Relaxed structures from a DFT study of an adlayer of atomic Mo on Mo/N-terminated β-Mo2N(001)

They can include metastable forms and reference structures, such as a clean host or a free molecule. Learned potentials proposed many of the starting structures, and made any amorphous part.

A slab (Mo80N36), relaxed in rev-vdW-DF2 with the first 72 atoms held:
116
Lattice="12.0037 0 0 -3.0009 9.0027 0 0 0 27.5" pbc="T T F"
Mo 1.511 1.5 6
Mo 7.512 1.5 6
Mo -1.49 4.501 6
Mo 4.511 4.501 6
Mo 1.51 7.502 6
Mo 7.512 7.502 6
N 0.01 0 6.094
N 6.012 0 6.094
N 3.011 3.001 6.094
N 9.013 3.001 6.094
N 0.01 6.002 6.094
N 6.012 6.002 6.094
Mo 4.511 1.5 6.189
Mo 10.513 1.5 6.189
Mo 1.511 4.501 6.189
Mo 7.512 4.501 6.189
Mo -1.49 7.502 6.189
Mo 4.511 7.502 6.189
Mo 3.011 0 7.997
Mo 9.013 0 7.997
Mo 0.01 3.001 7.997
Mo 6.012 3.001 7.997
Mo 3.011 6.002 7.997
Mo 9.013 6.002 7.997
N 1.511 1.5 8.091
N 7.512 1.5 8.091
N -1.49 4.501 8.091
N 4.511 4.501 8.091
N 1.51 7.502 8.091
N 7.512 7.502 8.091
Mo 0.01 0 8.185
Mo 6.012 0 8.185
Mo 3.011 3.001 8.185
Mo 9.013 3.001 8.185
Mo 0.01 6.002 8.185
Mo 6.012 6.002 8.185
Mo 4.511 1.5 9.993
Mo 10.513 1.5 9.993
Mo 1.511 4.501 9.993
Mo 7.512 4.501 9.993
Mo -1.49 7.502 9.993
Mo 4.511 7.502 9.993
N 3.011 0 10.088
N 9.013 0 10.088
N 0.01 3.001 10.088
N 6.012 3.001 10.088
N 3.011 6.002 10.088
N 9.013 6.002 10.088
Mo 1.511 1.5 10.182
Mo 7.512 1.5 10.182
Mo -1.49 4.501 10.182
Mo 4.511 4.501 10.182
Mo 1.51 7.502 10.182
Mo 7.512 7.502 10.182
Mo 0.01 0 11.99
Mo 6.012 0 11.99
Mo 3.011 3.001 11.99
Mo 9.013 3.001 11.99
Mo 0.01 6.002 11.99
Mo 6.012 6.002 11.99
N 4.511 1.5 12.084
N 10.513 1.5 12.084
N 1.511 4.501 12.084
N 7.512 4.501 12.084
N -1.49 7.502 12.084
N 4.511 7.502 12.084
Mo 3.011 0 12.178
Mo 9.013 0 12.178
Mo 0.01 3.001 12.178
Mo 6.012 3.001 12.178
Mo 3.011 6.002 12.178
Mo 9.013 6.002 12.178
Mo 7.507 1.526 13.889
N 5.985 0.019 14.014
N 5.999 6.002 14.018
Mo 7.586 7.455 13.992
N 2.985 3.016 14.064
N 9.022 2.987 14.086
Mo 4.437 4.548 14.062
N 0.021 6.009 14.058
Mo 1.498 7.538 14.126
N -2.964 8.991 14.077
Mo 4.419 1.428 14.245
Mo 1.518 1.501 14.207
Mo 10.608 1.56 14.228
Mo -1.472 4.459 14.153
Mo 7.6 4.569 14.21
Mo 4.394 7.435 14.18
Mo 1.47 4.481 14.282
Mo -1.456 7.516 14.274
Mo 9.03 0.001 15.947
N 7.553 1.608 15.983
Mo 6.026 3.057 16.018
Mo 8.981 5.9 16.047
Mo -0.008 0.108 16.13
Mo 6.098 0.099 16.079
Mo -0.008 2.934 16.079
Mo 3.064 2.86 16.127
Mo -0.028 6.022 16.087
Mo 5.963 6.041 16.069
N 7.604 7.454 16.112
Mo 9.149 3.038 16.153
N 4.245 4.639 16.193
Mo 2.9 6.238 16.158
Mo 0.141 8.954 16.195
N 1.572 1.434 16.404
N -1.377 4.508 16.365
N 0.956 7.168 17.284
Mo 7.224 4.432 17.921
Mo 4.67 7.632 17.936
Mo 9.871 0.78 18.023
Mo 7.466 1.463 18.038
Mo 4.959 1.938 17.957
Mo 4.852 4.867 18.111
Mo 7.174 7.106 18.102
Mo 2.125 8.345 18.254

A slab (Mo80N36), relaxed in rev-vdW-DF2 with the first 72 atoms held:
116
Lattice="12.0037 0 0 -3.0009 9.0027 0 0 0 27.5" pbc="T T F"
Mo 1.511 1.5 6
Mo 7.512 1.5 6
Mo -1.49 4.501 6
Mo 4.511 4.501 6
Mo 1.51 7.502 6
Mo 7.512 7.502 6
N 0.01 0 6.094
N 6.012 0 6.094
N 3.011 3.001 6.094
N 9.013 3.001 6.094
N 0.01 6.002 6.094
N 6.012 6.002 6.094
Mo 4.511 1.5 6.189
Mo 10.513 1.5 6.189
Mo 1.511 4.501 6.189
Mo 7.512 4.501 6.189
Mo -1.49 7.502 6.189
Mo 4.511 7.502 6.189
Mo 3.011 0 7.997
Mo 9.013 0 7.997
Mo 0.01 3.001 7.997
Mo 6.012 3.001 7.997
Mo 3.011 6.002 7.997
Mo 9.013 6.002 7.997
N 1.511 1.5 8.091
N 7.512 1.5 8.091
N -1.49 4.501 8.091
N 4.511 4.501 8.091
N 1.51 7.502 8.091
N 7.512 7.502 8.091
Mo 0.01 0 8.185
Mo 6.012 0 8.185
Mo 3.011 3.001 8.185
Mo 9.013 3.001 8.185
Mo 0.01 6.002 8.185
Mo 6.012 6.002 8.185
Mo 4.511 1.5 9.993
Mo 10.513 1.5 9.993
Mo 1.511 4.501 9.993
Mo 7.512 4.501 9.993
Mo -1.49 7.502 9.993
Mo 4.511 7.502 9.993
N 3.011 0 10.088
N 9.013 0 10.088
N 0.01 3.001 10.088
N 6.012 3.001 10.088
N 3.011 6.002 10.088
N 9.013 6.002 10.088
Mo 1.511 1.5 10.182
Mo 7.512 1.5 10.182
Mo -1.49 4.501 10.182
Mo 4.511 4.501 10.182
Mo 1.51 7.502 10.182
Mo 7.512 7.502 10.182
Mo 0.01 0 11.99
Mo 6.012 0 11.99
Mo 3.011 3.001 11.99
Mo 9.013 3.001 11.99
Mo 0.01 6.002 11.99
Mo 6.012 6.002 11.99
N 4.511 1.5 12.084
N 10.513 1.5 12.084
N 1.511 4.501 12.084
N 7.512 4.501 12.084
N -1.49 7.502 12.084
N 4.511 7.502 12.084
Mo 3.011 0 12.179
Mo 9.013 0 12.179
Mo 0.01 3.001 12.179
Mo 6.012 3.001 12.179
Mo 3.011 6.002 12.179
Mo 9.013 6.002 12.179
Mo 7.516 1.477 13.888
N 9.038 2.984 14.014
Mo 4.438 4.549 13.994
N 6.023 6.004 14.018
N 6.002 0.016 14.085
N 2.984 3.014 14.077
Mo -1.48 4.467 14.126
N -0.001 5.996 14.057
Mo 7.585 7.456 14.061
N -2.965 8.988 14.064
Mo 4.416 1.441 14.228
Mo 1.502 1.501 14.208
Mo 10.605 1.574 14.245
Mo 7.628 4.57 14.181
Mo 4.422 7.435 14.209
Mo 1.492 7.546 14.154
Mo 1.476 4.488 14.274
Mo -1.451 7.523 14.282
Mo 5.994 3.001 15.946
N 7.47 1.395 15.982
Mo 3.042 6.106 16.048
Mo 5.995 8.946 16.017
Mo -0.042 0.139 16.126
Mo 3.026 0.066 16.078
Mo 3.029 2.891 16.13
Mo 8.927 2.903 16.079
N 4.416 4.552 16.114
Mo 0.048 5.981 16.087
Mo 6.059 5.964 16.069
Mo -0.121 3.05 16.196
Mo 9.124 5.766 16.157
N 7.777 7.365 16.191
Mo 2.875 8.966 16.153
N 1.449 1.567 16.405
N 1.396 7.498 16.365
N -0.933 4.834 17.285
Mo 7.354 4.374 17.936
Mo 4.8 7.579 17.922
Mo 10.067 1.062 17.956
Mo 7.559 1.538 18.039
Mo 5.16 2.233 18.03
Mo 4.85 4.901 18.104
Mo 7.171 7.139 18.111
Mo 9.9 3.658 18.254

A slab (Mo80N36), relaxed in rev-vdW-DF2 with the first 72 atoms held:
116
Lattice="12.0037 0 0 -3.0009 9.0027 0 0 0 27.5" pbc="T T F"
Mo 1.511 1.5 6
Mo 7.512 1.5 6
Mo -1.49 4.501 6
Mo 4.511 4.501 6
Mo 1.51 7.502 6
Mo 7.512 7.502 6
N 0.01 0 6.094
N 6.012 0 6.094
N 3.011 3.001 6.094
N 9.013 3.001 6.094
N 0.01 6.002 6.094
N 6.012 6.002 6.094
Mo 4.511 1.5 6.189
Mo 10.513 1.5 6.189
Mo 1.511 4.501 6.189
Mo 7.512 4.501 6.189
Mo -1.49 7.502 6.189
Mo 4.511 7.502 6.189
Mo 3.011 0 7.997
Mo 9.013 0 7.997
Mo 0.01 3.001 7.997
Mo 6.012 3.001 7.997
Mo 3.011 6.002 7.997
Mo 9.013 6.002 7.997
N 1.511 1.5 8.091
N 7.512 1.5 8.091
N -1.49 4.501 8.091
N 4.511 4.501 8.091
N 1.51 7.502 8.091
N 7.512 7.502 8.091
Mo 0.01 0 8.185
Mo 6.012 0 8.185
Mo 3.011 3.001 8.185
Mo 9.013 3.001 8.185
Mo 0.01 6.002 8.185
Mo 6.012 6.002 8.185
Mo 4.511 1.5 9.993
Mo 10.513 1.5 9.993
Mo 1.511 4.501 9.993
Mo 7.512 4.501 9.993
Mo -1.49 7.502 9.993
Mo 4.511 7.502 9.993
N 3.011 0 10.088
N 9.013 0 10.088
N 0.01 3.001 10.088
N 6.012 3.001 10.088
N 3.011 6.002 10.088
N 9.013 6.002 10.088
Mo 1.511 1.5 10.182
Mo 7.512 1.5 10.182
Mo -1.49 4.501 10.182
Mo 4.511 4.501 10.182
Mo 1.51 7.502 10.182
Mo 7.512 7.502 10.182
Mo 0.01 0 11.99
Mo 6.012 0 11.99
Mo 3.011 3.001 11.99
Mo 9.013 3.001 11.99
Mo 0.01 6.002 11.99
Mo 6.012 6.002 11.99
N 4.511 1.5 12.084
N 10.513 1.5 12.084
N 1.511 4.501 12.084
N 7.512 4.501 12.084
N -1.49 7.502 12.084
N 4.511 7.502 12.084
Mo 3.011 0 12.178
Mo 9.013 0 12.178
Mo 0.01 3.001 12.178
Mo 6.012 3.001 12.178
Mo 3.011 6.002 12.178
Mo 9.013 6.002 12.178
Mo 7.532 1.474 13.884
N 9.04 3 14.029
Mo 4.453 4.548 13.987
N 6.017 6.021 14.026
Mo 7.585 7.457 14.025
N 5.997 0.028 14.096
N 2.992 3.02 14.081
N 0.005 6.002 14.058
N -2.968 9.001 14.065
Mo 4.418 1.443 14.231
Mo 1.52 1.492 14.212
Mo 10.592 1.565 14.229
Mo -1.449 4.465 14.214
Mo 7.596 4.574 14.177
Mo 1.495 7.539 14.176
Mo 4.409 7.452 14.206
Mo 1.487 4.49 14.271
Mo -1.472 7.518 14.26
N 7.472 1.439 15.975
Mo 5.983 2.995 15.974
Mo 5.987 8.926 16.029
Mo -0.027 0.117 16.12
Mo 3.038 0.051 16.081
Mo 3.01 2.903 16.135
Mo -0.042 2.959 16.119
Mo 8.918 2.958 16.099
N 4.395 4.551 16.106
Mo 8.998 5.877 16.08
Mo 0.014 6.011 16.053
Mo 5.993 6.021 16.085
Mo 3.026 6.104 16.054
N 7.629 7.464 16.159
Mo 2.885 8.968 16.167
N 1.511 1.488 16.423
N 1.407 7.487 16.393
N -1.384 4.528 16.557
Mo 7.369 4.41 17.948
Mo 10.074 1.178 17.985
Mo 7.624 1.581 18.033
Mo 5.139 2.229 18.038
Mo 4.825 7.656 17.97
Mo 4.868 4.85 18.088
Mo 7.175 7.127 18.122
Mo 9.92 3.666 18.263

A slab (Mo80N36), relaxed in rev-vdW-DF2 with the first 72 atoms held:
116
Lattice="12.0037 0 0 -3.0009 9.0027 0 0 0 27.5" pbc="T T F"
Mo 1.511 1.5 6
Mo 7.512 1.5 6
Mo -1.49 4.501 6
Mo 4.511 4.501 6
Mo 1.51 7.502 6
Mo 7.512 7.502 6
N 0.01 0 6.094
N 6.012 0 6.094
N 3.011 3.001 6.094
N 9.013 3.001 6.094
N 0.01 6.002 6.094
N 6.012 6.002 6.094
Mo 4.511 1.5 6.189
Mo 10.513 1.5 6.189
Mo 1.511 4.501 6.189
Mo 7.512 4.501 6.189
Mo -1.49 7.502 6.189
Mo 4.511 7.502 6.189
Mo 3.011 0 7.997
Mo 9.013 0 7.997
Mo 0.01 3.001 7.997
Mo 6.012 3.001 7.997
Mo 3.011 6.002 7.997
Mo 9.013 6.002 7.997
N 1.511 1.5 8.091
N 7.512 1.5 8.091
N -1.49 4.501 8.091
N 4.511 4.501 8.091
N 1.51 7.502 8.091
N 7.512 7.502 8.091
Mo 0.01 0 8.185
Mo 6.012 0 8.185
Mo 3.011 3.001 8.185
Mo 9.013 3.001 8.185
Mo 0.01 6.002 8.185
Mo 6.012 6.002 8.185
Mo 4.511 1.5 9.993
Mo 10.513 1.5 9.993
Mo 1.511 4.501 9.993
Mo 7.512 4.501 9.993
Mo -1.49 7.502 9.993
Mo 4.511 7.502 9.993
N 3.011 0 10.088
N 9.013 0 10.088
N 0.01 3.001 10.088
N 6.012 3.001 10.088
N 3.011 6.002 10.088
N 9.013 6.002 10.088
Mo 1.511 1.5 10.182
Mo 7.512 1.5 10.182
Mo -1.49 4.501 10.182
Mo 4.511 4.501 10.182
Mo 1.51 7.502 10.182
Mo 7.512 7.502 10.182
Mo 0.01 0 11.99
Mo 6.012 0 11.99
Mo 3.011 3.001 11.99
Mo 9.013 3.001 11.99
Mo 0.01 6.002 11.99
Mo 6.012 6.002 11.99
N 4.511 1.5 12.084
N 10.513 1.5 12.084
N 1.511 4.501 12.084
N 7.512 4.501 12.084
N -1.49 7.502 12.084
N 4.511 7.502 12.084
Mo 3.011 0 12.179
Mo 9.013 0 12.179
Mo 0.01 3.001 12.179
Mo 6.012 3.001 12.179
Mo 3.011 6.002 12.179
Mo 9.013 6.002 12.179
Mo -1.456 4.481 13.874
Mo 7.501 7.515 13.857
Mo 1.559 1.463 14.033
Mo 7.48 1.525 13.995
N 3.013 3.003 14.046
N 9.004 3.01 14.057
N 0.001 5.997 14.108
N 5.999 6.005 14.1
N 3.001 9.002 14.055
N 9 8.991 14.079
Mo 4.498 1.486 14.224
Mo 10.506 1.499 14.162
Mo 7.396 4.419 14.188
Mo 4.482 4.516 14.187
Mo 1.548 4.553 14.21
Mo 4.429 7.421 14.209
Mo 1.512 7.507 14.171
Mo -1.415 7.596 14.195
N 10.506 4.488 15.96
Mo 8.971 6.002 16.041
N 7.487 7.494 15.952
Mo 5.961 8.932 16.029
N 7.432 1.501 16.104
Mo 2.945 3.088 16.067
Mo 6.039 3.054 16.084
Mo 3.071 8.875 16.103
Mo -0.017 8.975 16.06
Mo 0.103 0.021 16.17
N 1.578 1.489 16.16
Mo 0.093 3.031 16.153
Mo 8.956 3.078 16.151
Mo 3 6 16.189
Mo 5.929 5.968 16.203
Mo 0.07 6.065 16.218
N 4.467 4.455 16.368
N 1.52 7.543 16.35
Mo 10.427 1.419 17.759
Mo 7.727 4.577 17.775
Mo -1.803 7.215 17.811
Mo 1.009 4.338 17.883
Mo 4.861 7.715 17.855
Mo 8.007 1.467 18.044
Mo 10.417 4.584 17.977
Mo 7.551 7.673 17.965

A slab (Mo82N36), relaxed in rev-vdW-DF2 with the first 72 atoms held:
118
Lattice="12.0037 0 0 -3.0009 9.0027 0 0 0 27.5" pbc="T T F"
Mo 1.511 1.5 6
Mo 7.512 1.5 6
Mo -1.49 4.501 6
Mo 4.511 4.501 6
Mo 1.51 7.502 6
Mo 7.512 7.502 6
N 0.01 0 6.094
N 6.012 0 6.094
N 3.011 3.001 6.094
N 9.013 3.001 6.094
N 0.01 6.002 6.094
N 6.012 6.002 6.094
Mo 4.511 1.5 6.189
Mo 10.513 1.5 6.189
Mo 1.511 4.501 6.189
Mo 7.512 4.501 6.189
Mo -1.49 7.502 6.189
Mo 4.511 7.502 6.189
Mo 3.011 0 7.997
Mo 9.013 0 7.997
Mo 0.01 3.001 7.997
Mo 6.012 3.001 7.997
Mo 3.011 6.002 7.997
Mo 9.013 6.002 7.997
N 1.511 1.5 8.091
N 7.512 1.5 8.091
N -1.49 4.501 8.091
N 4.511 4.501 8.091
N 1.51 7.502 8.091
N 7.512 7.502 8.091
Mo 0.01 0 8.185
Mo 6.012 0 8.185
Mo 3.011 3.001 8.185
Mo 9.013 3.001 8.185
Mo 0.01 6.002 8.185
Mo 6.012 6.002 8.185
Mo 4.511 1.5 9.993
Mo 10.513 1.5 9.993
Mo 1.511 4.501 9.993
Mo 7.512 4.501 9.993
Mo -1.49 7.502 9.993
Mo 4.511 7.502 9.993
N 3.011 0 10.088
N 9.013 0 10.088
N 0.01 3.001 10.088
N 6.012 3.001 10.088
N 3.011 6.002 10.088
N 9.013 6.002 10.088
Mo 1.511 1.5 10.182
Mo 7.512 1.5 10.182
Mo -1.49 4.501 10.182
Mo 4.511 4.501 10.182
Mo 1.51 7.502 10.182
Mo 7.512 7.502 10.182
Mo 0.01 0 11.99
Mo 6.012 0 11.99
Mo 3.011 3.001 11.99
Mo 9.013 3.001 11.99
Mo 0.01 6.002 11.99
Mo 6.012 6.002 11.99
N 4.511 1.5 12.084
N 10.513 1.5 12.084
N 1.511 4.501 12.084
N 7.512 4.501 12.084
N -1.49 7.502 12.084
N 4.511 7.502 12.084
Mo 3.011 0 12.179
Mo 9.013 0 12.179
Mo 0.01 3.001 12.179
Mo 6.012 3.001 12.179
Mo 3.011 6.002 12.179
Mo 9.013 6.002 12.179
Mo 7.539 1.462 13.894
Mo 4.527 4.486 13.869
N 0.025 0.004 14.049
N 9.026 3.023 14.034
N 6.026 6.007 14.02
Mo 7.55 7.489 13.984
N 6.012 0.019 14.079
N 3.004 3.021 14.086
N -0.007 5.999 14.124
Mo 1.494 7.513 14.076
Mo 1.52 1.498 14.177
Mo 4.424 1.453 14.196
Mo 10.553 1.56 14.201
Mo -1.444 4.461 14.249
Mo 1.443 4.468 14.214
Mo 7.593 4.592 14.21
Mo -1.466 7.522 14.244
Mo 4.503 7.527 14.168
Mo 9.063 0.033 16.013
N 7.476 1.479 15.989
N 4.483 4.519 15.985
Mo 2.974 5.965 16.001
Mo 3.033 0.073 16.075
Mo -0.045 0.161 16.093
Mo 8.977 2.95 16.117
Mo 5.944 2.976 16.054
Mo 5.946 6.047 16.077
Mo 9.002 5.955 16.087
N 7.628 7.515 16.108
Mo 5.87 0.096 16.182
Mo 0.005 3.014 16.228
Mo 2.947 2.99 16.179
Mo 0.007 5.928 16.227
N 1.383 7.51 16.232
N 1.49 1.51 16.377
N -0.071 4.495 17.723
Mo 7.457 4.57 17.721
Mo 4.613 7.717 17.845
Mo 10.099 1.239 17.941
Mo 4.908 1.884 17.909
Mo 7.484 1.41 18.028
Mo 1.898 4.695 17.988
Mo 4.606 4.749 18.011
Mo 7.154 7.17 18.041
Mo 10.12 3.834 18.106
Mo 2.179 7.239 18.112

A slab (Mo82N36), relaxed in rev-vdW-DF2 with the first 72 atoms held:
118
Lattice="12.0037 0 0 -3.0009 9.0027 0 0 0 27.5" pbc="T T F"
Mo 1.511 1.5 6
Mo 7.512 1.5 6
Mo -1.49 4.501 6
Mo 4.511 4.501 6
Mo 1.51 7.502 6
Mo 7.512 7.502 6
N 0.01 0 6.094
N 6.012 0 6.094
N 3.011 3.001 6.094
N 9.013 3.001 6.094
N 0.01 6.002 6.094
N 6.012 6.002 6.094
Mo 4.511 1.5 6.189
Mo 10.513 1.5 6.189
Mo 1.511 4.501 6.189
Mo 7.512 4.501 6.189
Mo -1.49 7.502 6.189
Mo 4.511 7.502 6.189
Mo 3.011 0 7.997
Mo 9.013 0 7.997
Mo 0.01 3.001 7.997
Mo 6.012 3.001 7.997
Mo 3.011 6.002 7.997
Mo 9.013 6.002 7.997
N 1.511 1.5 8.091
N 7.512 1.5 8.091
N -1.49 4.501 8.091
N 4.511 4.501 8.091
N 1.51 7.502 8.091
N 7.512 7.502 8.091
Mo 0.01 0 8.185
Mo 6.012 0 8.185
Mo 3.011 3.001 8.185
Mo 9.013 3.001 8.185
Mo 0.01 6.002 8.185
Mo 6.012 6.002 8.185
Mo 4.511 1.5 9.993
Mo 10.513 1.5 9.993
Mo 1.511 4.501 9.993
Mo 7.512 4.501 9.993
Mo -1.49 7.502 9.993
Mo 4.511 7.502 9.993
N 3.011 0 10.088
N 9.013 0 10.088
N 0.01 3.001 10.088
N 6.012 3.001 10.088
N 3.011 6.002 10.088
N 9.013 6.002 10.088
Mo 1.511 1.5 10.182
Mo 7.512 1.5 10.182
Mo -1.49 4.501 10.182
Mo 4.511 4.501 10.182
Mo 1.51 7.502 10.182
Mo 7.512 7.502 10.182
Mo 0.01 0 11.99
Mo 6.012 0 11.99
Mo 3.011 3.001 11.99
Mo 9.013 3.001 11.99
Mo 0.01 6.002 11.99
Mo 6.012 6.002 11.99
N 4.511 1.5 12.084
N 10.513 1.5 12.084
N 1.511 4.501 12.084
N 7.512 4.501 12.084
N -1.49 7.502 12.084
N 4.511 7.502 12.084
Mo 3.011 0 12.179
Mo 9.013 0 12.179
Mo 0.01 3.001 12.179
Mo 6.012 3.001 12.179
Mo 3.011 6.002 12.179
Mo 9.013 6.002 12.179
Mo 1.555 1.452 13.941
Mo -1.498 4.507 13.892
Mo 7.51 7.503 13.946
Mo 7.509 1.511 13.976
N 6 6.022 14.031
N 3.017 8.999 14.037
N 0.001 0.001 14.068
N 3.004 2.993 14.097
N 9.003 3.005 14.083
Mo 4.489 4.537 14.079
N 0.006 5.995 14.086
Mo 10.44 1.449 14.18
Mo 4.465 1.456 14.211
Mo 7.487 4.497 14.189
Mo 1.563 4.578 14.196
Mo 4.447 7.447 14.223
Mo -1.464 7.535 14.181
Mo 1.534 7.484 14.161
N 1.508 1.504 16.046
Mo 5.993 2.975 16.042
N -1.489 4.507 16.006
Mo 9.005 6.005 16.005
Mo 5.904 0.029 16.077
N 7.493 1.441 16.119
Mo 6.072 5.907 16.104
Mo 2.936 5.955 16.053
N 7.456 7.512 16.085
Mo 0.011 9.001 16.066
Mo 11.966 0.079 16.171
Mo 0.004 3.041 16.175
Mo 9.05 2.997 16.198
Mo 2.95 3.072 16.214
Mo 0.099 6.025 16.165
Mo 9.084 0.088 16.255
N 4.482 4.572 16.255
N 1.539 7.506 16.362
Mo 10.491 1.39 17.818
Mo 7.564 4.488 17.815
Mo -1.582 7.463 17.795
Mo 4.457 1.606 17.868
Mo 1.247 4.114 17.954
Mo 10.353 4.842 18.011
Mo 8.003 7.422 18.043
Mo 1.555 1.583 18.06
Mo 7.375 1.996 18.07
Mo 4.748 3.909 18.173

A slab (Mo82N36), relaxed in rev-vdW-DF2 with the first 72 atoms held:
118
Lattice="12.0037 0 0 -3.0009 9.0027 0 0 0 27.5" pbc="T T F"
Mo 1.511 1.5 6
Mo 7.512 1.5 6
Mo -1.49 4.501 6
Mo 4.511 4.501 6
Mo 1.51 7.502 6
Mo 7.512 7.502 6
N 0.01 0 6.094
N 6.012 0 6.094
N 3.011 3.001 6.094
N 9.013 3.001 6.094
N 0.01 6.002 6.094
N 6.012 6.002 6.094
Mo 4.511 1.5 6.189
Mo 10.513 1.5 6.189
Mo 1.511 4.501 6.189
Mo 7.512 4.501 6.189
Mo -1.49 7.502 6.189
Mo 4.511 7.502 6.189
Mo 3.011 0 7.997
Mo 9.013 0 7.997
Mo 0.01 3.001 7.997
Mo 6.012 3.001 7.997
Mo 3.011 6.002 7.997
Mo 9.013 6.002 7.997
N 1.511 1.5 8.091
N 7.512 1.5 8.091
N -1.49 4.501 8.091
N 4.511 4.501 8.091
N 1.51 7.502 8.091
N 7.512 7.502 8.091
Mo 0.01 0 8.185
Mo 6.012 0 8.185
Mo 3.011 3.001 8.185
Mo 9.013 3.001 8.185
Mo 0.01 6.002 8.185
Mo 6.012 6.002 8.185
Mo 4.511 1.5 9.993
Mo 10.513 1.5 9.993
Mo 1.511 4.501 9.993
Mo 7.512 4.501 9.993
Mo -1.49 7.502 9.993
Mo 4.511 7.502 9.993
N 3.011 0 10.088
N 9.013 0 10.088
N 0.01 3.001 10.088
N 6.012 3.001 10.088
N 3.011 6.002 10.088
N 9.013 6.002 10.088
Mo 1.511 1.5 10.182
Mo 7.512 1.5 10.182
Mo -1.49 4.501 10.182
Mo 4.511 4.501 10.182
Mo 1.51 7.502 10.182
Mo 7.512 7.502 10.182
Mo 0.01 0 11.99
Mo 6.012 0 11.99
Mo 3.011 3.001 11.99
Mo 9.013 3.001 11.99
Mo 0.01 6.002 11.99
Mo 6.012 6.002 11.99
N 4.511 1.5 12.084
N 10.513 1.5 12.084
N 1.511 4.501 12.084
N 7.512 4.501 12.084
N -1.49 7.502 12.084
N 4.511 7.502 12.084
Mo 3.011 0 12.178
Mo 9.013 0 12.178
Mo 0.01 3.001 12.178
Mo 6.012 3.001 12.178
Mo 3.011 6.002 12.178
Mo 9.013 6.002 12.178
Mo 7.529 1.464 13.892
Mo 4.465 4.526 13.914
N 9.023 3.008 14.024
N -0.003 6.01 14.024
N 6.031 5.996 14.04
Mo 1.532 7.504 13.997
N 0.011 0.01 14.088
N 6.032 -0.001 14.058
Mo 1.493 1.506 14.115
N 2.991 2.998 14.13
Mo 10.487 4.533 14.077
Mo 7.548 7.499 14.095
Mo 4.424 1.444 14.193
Mo 10.563 1.554 14.223
Mo 1.476 4.489 14.219
Mo 7.631 4.593 14.19
Mo -1.48 7.543 14.237
Mo 4.532 7.487 14.21
N 7.529 1.389 15.987
Mo 5.99 2.975 15.978
N 4.469 4.45 15.993
Mo 0.037 8.993 16.048
Mo 6.06 8.978 16.035
Mo 8.911 2.939 16.098
Mo 6.079 5.905 16.114
Mo 0.04 6.038 16.075
Mo 2.937 5.959 16.062
Mo 2.902 8.986 16.135
Mo 0.084 0.168 16.184
Mo -0.206 3.211 16.171
Mo 9.083 5.868 16.19
N 1.471 7.51 16.18
N 7.786 7.465 16.229
Mo 2.832 2.897 16.258
N 1.895 0.926 17.244
N -1.098 5.18 17.367
Mo 4.572 7.398 17.725
Mo 10.225 1.373 17.935
Mo 5.008 1.935 17.899
Mo 7.309 4.305 17.932
Mo 1.831 4.588 17.854
Mo 7.517 1.449 18.013
Mo 4.486 4.632 18.014
Mo 0.68 2.131 18.127
Mo 6.96 7.423 18.084
Mo 9.769 3.948 18.297

A slab (Mo82N36), relaxed in rev-vdW-DF2 with the first 72 atoms held:
118
Lattice="12.0037 0 0 -3.0009 9.0027 0 0 0 27.5" pbc="T T F"
Mo 1.511 1.5 6
Mo 7.512 1.5 6
Mo -1.49 4.501 6
Mo 4.511 4.501 6
Mo 1.51 7.502 6
Mo 7.512 7.502 6
N 0.01 0 6.094
N 6.012 0 6.094
N 3.011 3.001 6.094
N 9.013 3.001 6.094
N 0.01 6.002 6.094
N 6.012 6.002 6.094
Mo 4.511 1.5 6.189
Mo 10.513 1.5 6.189
Mo 1.511 4.501 6.189
Mo 7.512 4.501 6.189
Mo -1.49 7.502 6.189
Mo 4.511 7.502 6.189
Mo 3.011 0 7.997
Mo 9.013 0 7.997
Mo 0.01 3.001 7.997
Mo 6.012 3.001 7.997
Mo 3.011 6.002 7.997
Mo 9.013 6.002 7.997
N 1.511 1.5 8.091
N 7.512 1.5 8.091
N -1.49 4.501 8.091
N 4.511 4.501 8.091
N 1.51 7.502 8.091
N 7.512 7.502 8.091
Mo 0.01 0 8.185
Mo 6.012 0 8.185
Mo 3.011 3.001 8.185
Mo 9.013 3.001 8.185
Mo 0.01 6.002 8.185
Mo 6.012 6.002 8.185
Mo 4.511 1.5 9.993
Mo 10.513 1.5 9.993
Mo 1.511 4.501 9.993
Mo 7.512 4.501 9.993
Mo -1.49 7.502 9.993
Mo 4.511 7.502 9.993
N 3.011 0 10.088
N 9.013 0 10.088
N 0.01 3.001 10.088
N 6.012 3.001 10.088
N 3.011 6.002 10.088
N 9.013 6.002 10.088
Mo 1.511 1.5 10.182
Mo 7.512 1.5 10.182
Mo -1.49 4.501 10.182
Mo 4.511 4.501 10.182
Mo 1.51 7.502 10.182
Mo 7.512 7.502 10.182
Mo 0.01 0 11.99
Mo 6.012 0 11.99
Mo 3.011 3.001 11.99
Mo 9.013 3.001 11.99
Mo 0.01 6.002 11.99
Mo 6.012 6.002 11.99
N 4.511 1.5 12.084
N 10.513 1.5 12.084
N 1.511 4.501 12.084
N 7.512 4.501 12.084
N -1.49 7.502 12.084
N 4.511 7.502 12.084
Mo 3.011 0 12.178
Mo 9.013 0 12.178
Mo 0.01 3.001 12.178
Mo 6.012 3.001 12.178
Mo 3.011 6.002 12.178
Mo 9.013 6.002 12.178
Mo 7.528 1.482 13.884
Mo 4.505 4.51 13.872
Mo 7.518 7.503 13.935
N 0.017 0.006 14.047
Mo -1.443 4.463 14.032
N 6.003 0.022 14.102
Mo 1.538 1.481 14.134
N 3.019 3.022 14.09
N 9.006 3.014 14.071
N 0.002 6.01 14.069
N 6.013 6.024 14.055
Mo 4.435 1.446 14.21
Mo 10.553 1.557 14.204
Mo 1.488 4.489 14.21
Mo 7.564 4.588 14.18
Mo 1.486 7.525 14.174
Mo 4.496 7.525 14.17
Mo -1.432 7.576 14.202
Mo 9.027 0.021 15.999
N 7.482 1.515 15.983
N 4.484 4.522 15.975
Mo 3.003 6.018 15.961
Mo 3.034 0.075 16.072
Mo 11.95 0.153 16.083
Mo 5.964 3.002 16.103
N -1.508 4.586 16.135
N 7.558 7.536 16.058
Mo 5.883 0.057 16.209
Mo 3.004 2.927 16.181
Mo 0.028 2.992 16.218
Mo 8.913 3.039 16.169
Mo 0.139 5.926 16.154
Mo 8.922 5.935 16.194
Mo 6.002 5.988 16.151
N 1.507 1.473 16.336
N 1.429 7.545 16.412
Mo 7.54 4.64 17.789
Mo 4.654 7.693 17.844
Mo 10.185 1.427 17.854
Mo 1.632 4.591 17.867
Mo 7.58 1.377 18.021
Mo 4.916 1.99 17.956
Mo 10.496 3.949 18.047
Mo 4.386 4.699 17.992
Mo 7.159 7.416 18.034
Mo 2.197 6.868 18.236
